Relaxed crystal structures

WNiCu2 (P4/nmm), relaxed in r2SCAN:
{"group": "P4/nmm", "origin": 2, "cell": {"a": 2.617, "c": 14.418}, "sites": [["W", "2c", 0.25, 0.25, 0.1844], ["Ni", "2c", 0.25, 0.25, 0.943], ["Cu", "2c", 0.25, 0.25, 0.4415], ["Cu", "2c", 0.25, 0.25, 0.6773]]}

WNiCu2 (Pmmn), relaxed in r2SCAN:
{"group": "Pmmn", "origin": 1, "cell": {"a": 5.239, "b": 4.204, "c": 4.443}, "sites": [["W", "2a", 0, 0, 0.6356], ["Ni", "2b", 0, 0.5, 0.3451], ["Cu", "4f", 0.2523, 0, 0.1473]]}

WNiCu2 (P-3), relaxed in r2SCAN:
{"group": "P-3", "cell": {"a": 4.375, "c": 59.721}, "sites": [["W", "2d", "1/3", "2/3", 0.0081], ["W", "2c", 0, 0, 0.0233], ["W", "2d", "2/3", "1/3", 0.0393], ["W", "2d", "1/3", "2/3", 0.0546], ["W", "2c", 0, 0, 0.0706], ["W", "2d", "2/3", "1/3", 0.0864], ["W", "2d", "1/3", "2/3", 0.1009], ["W", "2c", 0, 0, 0.1185], ["W", "2d", "2/3", "1/3", 0.1347], ["Ni", "2d", "1/3", "2/3", 0.1408], ["W", "2c", 0, 0, 0.1664], ["Ni", "2d", "2/3", "1/3", 0.1753], ["Ni", "2d", "1/3", "2/3", 0.1784], ["Ni", "6g", 0.3267, 0.0066, 0.2086], ["Ni", "6g", 0.6694, -0.0014, 0.2416], ["Ni", "2c", 0, 0, 0.2748], ["Cu", "2d", "1/3", "2/3", 0.2755], ["Cu", "2d", "2/3", "1/3", 0.2754], ["Cu", "6g", 0.3314, 0.0001, 0.3095], ["Cu", "6g", 0.6663, 0, 0.3442], ["Cu", "2c", 0, 0, 0.3788], ["Cu", "2d", "1/3", "2/3", 0.3788], ["Cu", "2d", "2/3", "1/3", 0.3788], ["Cu", "6g", 0.3335, 0, 0.4135], ["Cu", "2c", 0, 0, 0.4481], ["Cu", "2d", "1/3", "2/3", 0.4481], ["Cu", "2d", "2/3", "1/3", 0.4481], ["Cu", "6g", 0.6667, 0, 0.4827]]}

WNiCu2 (Pmm2), relaxed in r2SCAN:
{"group": "Pmm2", "cell": {"a": 52.516, "b": 4.252, "c": 4.432}, "sites": [["W", "1a", 0, 0, 0.75], ["W", "1b", 0, 0.5, 0.2492], ["W", "2e", 0.031, 0, 0.2488], ["W", "2f", 0.031, 0.5, 0.7492], ["W", "2e", 0.0618, 0, 0.7469], ["W", "2f", 0.0621, 0.5, 0.2491], ["W", "2e", 0.093, 0, 0.2382], ["W", "2f", 0.0924, 0.5, 0.7553], ["W", "2e", 0.1223, 0, 0.7153], ["Ni", "2f", 0.1212, 0.5, 0.3004], ["Ni", "2e", 0.1463, 0, 0.1967], ["Ni", "2f", 0.1466, 0.5, 0.8445], ["Ni", "2e", 0.1706, 0, 0.6899], ["W", "2f", 0.1698, 0.5, 0.3583], ["Ni", "2e", 0.1932, 0, 0.1829], ["Ni", "2f", 0.1938, 0.5, 0.8577], ["W", "2e", 0.2179, 0, 0.6771], ["Ni", "2f", 0.2171, 0.5, 0.3522], ["Ni", "2e", 0.2403, 0, 0.1789], ["Ni", "2f", 0.2408, 0.5, 0.8612], ["Ni", "2e", 0.2639, 0, 0.6825], ["Cu", "2f", 0.2635, 0.5, 0.3617], ["Cu", "2e", 0.287, 0, 0.1825], ["Cu", "2f", 0.2871, 0.5, 0.859], ["Cu", "2e", 0.311, 0, 0.6845], ["Cu", "2f", 0.3108, 0.5, 0.3604], ["Cu", "2e", 0.3344, 0, 0.1856], ["Cu", "2f", 0.3344, 0.5, 0.8609], ["Cu", "2e", 0.3582, 0, 0.6856], ["Cu", "2f", 0.3581, 0.5, 0.3602], ["Cu", "2e", 0.3817, 0, 0.1851], ["Cu", "2f", 0.3817, 0.5, 0.8595], ["Cu", "2e", 0.4054, 0, 0.6849], ["Cu", "2f", 0.4054, 0.5, 0.3591], ["Cu", "2e", 0.429, 0, 0.1848], ["Cu", "2f", 0.429, 0.5, 0.8594], ["Cu", "2e", 0.4527, 0, 0.6848], ["Cu", "2f", 0.4527, 0.5, 0.3594], ["Cu", "2e", 0.4763, 0, 0.1844], ["Cu", "2f", 0.4763, 0.5, 0.8595], ["Cu", "1c", 0.5, 0, 0.6844], ["Cu", "1d", 0.5, 0.5, 0.3596]]}

WNiCu2 (Pm), relaxed in r2SCAN:
{"group": "Pm", "cell": {"a": 52.449, "b": 4.254, "c": 4.434, "beta": 90.15}, "sites": [["W", "1a", 0, 0, 0.75], ["W", "1b", -0.0004, 0.5, 0.249], ["W", "1a", 0.0309, 0, 0.2488], ["W", "1b", 0.0309, 0.5, 0.7508], ["W", "1a", 0.0617, 0, 0.7453], ["W", "1b", 0.0617, 0.5, 0.2573], ["W", "1a", 0.0919, 0, 0.2121], ["W", "1b", 0.0931, 0.5, 0.7775], ["Ni", "1a", 0.1196, 0, 0.6705], ["Ni", "1b", 0.1201, 0.5, 0.3272], ["W", "1a", 0.1432, 0, 0.1555], ["Ni", "1b", 0.1428, 0.5, 0.8294], ["Ni", "1a", 0.1666, 0, 0.6586], ["Ni", "1b", 0.1666, 0.5, 0.3365], ["Ni", "1a", 0.1904, 0, 0.1619], ["W", "1b", 0.1907, 0.5, 0.8427], ["Ni", "1a", 0.2135, 0, 0.6576], ["Ni", "1b", 0.214, 0.5, 0.3378], ["W", "1a", 0.2371, 0, 0.1527], ["Ni", "1b", 0.2377, 0.5, 0.8302], ["Ni", "1a", 0.2609, 0, 0.6563], ["Ni", "1b", 0.261, 0.5, 0.3349], ["Cu", "1a", 0.2858, 0, 0.1624], ["Cu", "1b", 0.2844, 0.5, 0.8349], ["Cu", "1a", 0.3083, 0, 0.6628], ["Cu", "1b", 0.3082, 0.5, 0.3394], ["Cu", "1a", 0.3327, 0, 0.1645], ["Cu", "1b", 0.332, 0.5, 0.8412], ["Cu", "1a", 0.3558, 0, 0.6668], ["Cu", "1b", 0.3557, 0.5, 0.343], ["Cu", "1a", 0.3798, 0, 0.1687], ["Cu", "1b", 0.3795, 0.5, 0.8442], ["Cu", "1a", 0.4032, 0, 0.6701], ["Cu", "1b", 0.4031, 0.5, 0.3454], ["Cu", "1a", 0.4271, 0, 0.1712], ["Cu", "1b", 0.4269, 0.5, 0.8465], ["Cu", "1a", 0.4506, 0, 0.6718], ["Cu", "1b", 0.4506, 0.5, 0.3473], ["Cu", "1a", 0.4744, 0, 0.1726], ["Cu", "1b", 0.4744, 0.5, 0.8481], ["Cu", "1a", 0.498, 0, 0.6733], ["Cu", "1b", 0.498, 0.5, 0.3489], ["Cu", "1a", 0.5218, 0, 0.1741], ["Cu", "1b", 0.5218, 0.5, 0.8496], ["Cu", "1a", 0.5453, 0, 0.675], ["Cu", "1b", 0.5454, 0.5, 0.3504], ["Cu", "1a", 0.5692, 0, 0.1759], ["Cu", "1b", 0.5692, 0.5, 0.8512], ["Cu", "1a", 0.5927, 0, 0.6768], ["Cu", "1b", 0.5928, 0.5, 0.3518], ["Cu", "1a", 0.6165, 0, 0.1774], ["Cu", "1b", 0.6167, 0.5, 0.8523], ["Cu", "1a", 0.6399, 0, 0.6774], ["Cu", "1b", 0.6403, 0.5, 0.3525], ["Cu", "1a", 0.6639, 0, 0.1769], ["Cu", "1b", 0.6641, 0.5, 0.8527], ["Cu", "1a", 0.687, 0, 0.676], ["Cu", "1b", 0.6878, 0.5, 0.3522], ["Cu", "1a", 0.7115, 0, 0.1757], ["Cu", "1b", 0.7116, 0.5, 0.8519], ["Cu", "1a", 0.7339, 0, 0.6765], ["Cu", "1b", 0.7355, 0.5, 0.3486], ["Ni", "1a", 0.7589, 0, 0.1712], ["Ni", "1b", 0.7588, 0.5, 0.8497], ["W", "1a", 0.7824, 0, 0.6688], ["Ni", "1b", 0.7823, 0.5, 0.3452], ["Ni", "1a", 0.8064, 0, 0.1767], ["Ni", "1b", 0.8058, 0.5, 0.8512], ["Ni", "1a", 0.8292, 0, 0.6849], ["W", "1b", 0.8298, 0.5, 0.3528], ["Ni", "1a", 0.8534, 0, 0.1927], ["Ni", "1b", 0.8531, 0.5, 0.8396], ["W", "1a", 0.8775, 0, 0.7127], ["Ni", "1b", 0.8784, 0.5, 0.2985], ["W", "1a", 0.9068, 0, 0.2363], ["W", "1b", 0.9074, 0.5, 0.7534], ["W", "1a", 0.938, 0, 0.7452], ["W", "1b", 0.9377, 0.5, 0.2475], ["W", "1a", 0.9689, 0, 0.2482], ["W", "1b", 0.969, 0.5, 0.7485]]}

WNi (P4/mmm), relaxed in r2SCAN:
{"group": "P4/mmm", "cell": {"a": 2.651, "c": 3.723}, "sites": [["W", "1a", 0, 0, 0], ["Ni", "1d", 0.5, 0.5, 0.5]]}

WNiCu2 (Pmc21), relaxed in r2SCAN:
{"group": "Pmc2_1", "cell": {"a": 4.24, "b": 31.668, "c": 4.423}, "sites": [["W", "2a", 0, 0.0257, 0.0082], ["W", "2a", 0, 0.0761, 0.5], ["W", "2a", 0, 0.2033, 0.8939], ["W", "2b", 0.5, 0.0255, 0.5104], ["W", "2b", 0.5, 0.0776, 0.0166], ["W", "2b", 0.5, 0.1265, 0.5395], ["Ni", "2a", 0, 0.1236, 0.9586], ["Ni", "2a", 0, 0.1659, 0.409], ["Ni", "2a", 0, 0.2439, 0.3914], ["Ni", "2b", 0.5, 0.1657, 0.0548], ["Ni", "2b", 0.5, 0.2063, 0.5542], ["Ni", "2b", 0.5, 0.2439, 0.0622], ["Cu", "2a", 0, 0.2848, 0.8933], ["Cu", "2a", 0, 0.3225, 0.3917], ["Cu", "2a", 0, 0.3629, 0.8913], ["Cu", "2a", 0, 0.4014, 0.3923], ["Cu", "2a", 0, 0.4413, 0.8932], ["Cu", "2a", 0, 0.4801, 0.3935], ["Cu", "2b", 0.5, 0.2834, 0.5626], ["Cu", "2b", 0.5, 0.3223, 0.0656], ["Cu", "2b", 0.5, 0.3621, 0.5662], ["Cu", "2b", 0.5, 0.4012, 0.067], ["Cu", "2b", 0.5, 0.4411, 0.5673], ["Cu", "2b", 0.5, 0.4801, 0.0676]]}

WNi (P4/nmm), relaxed in r2SCAN:
{"group": "P4/nmm", "origin": 2, "cell": {"a": 2.653, "c": 7.496}, "sites": [["W", "2c", 0.25, 0.25, 0.1524], ["Ni", "2c", 0.25, 0.25, 0.6102]]}
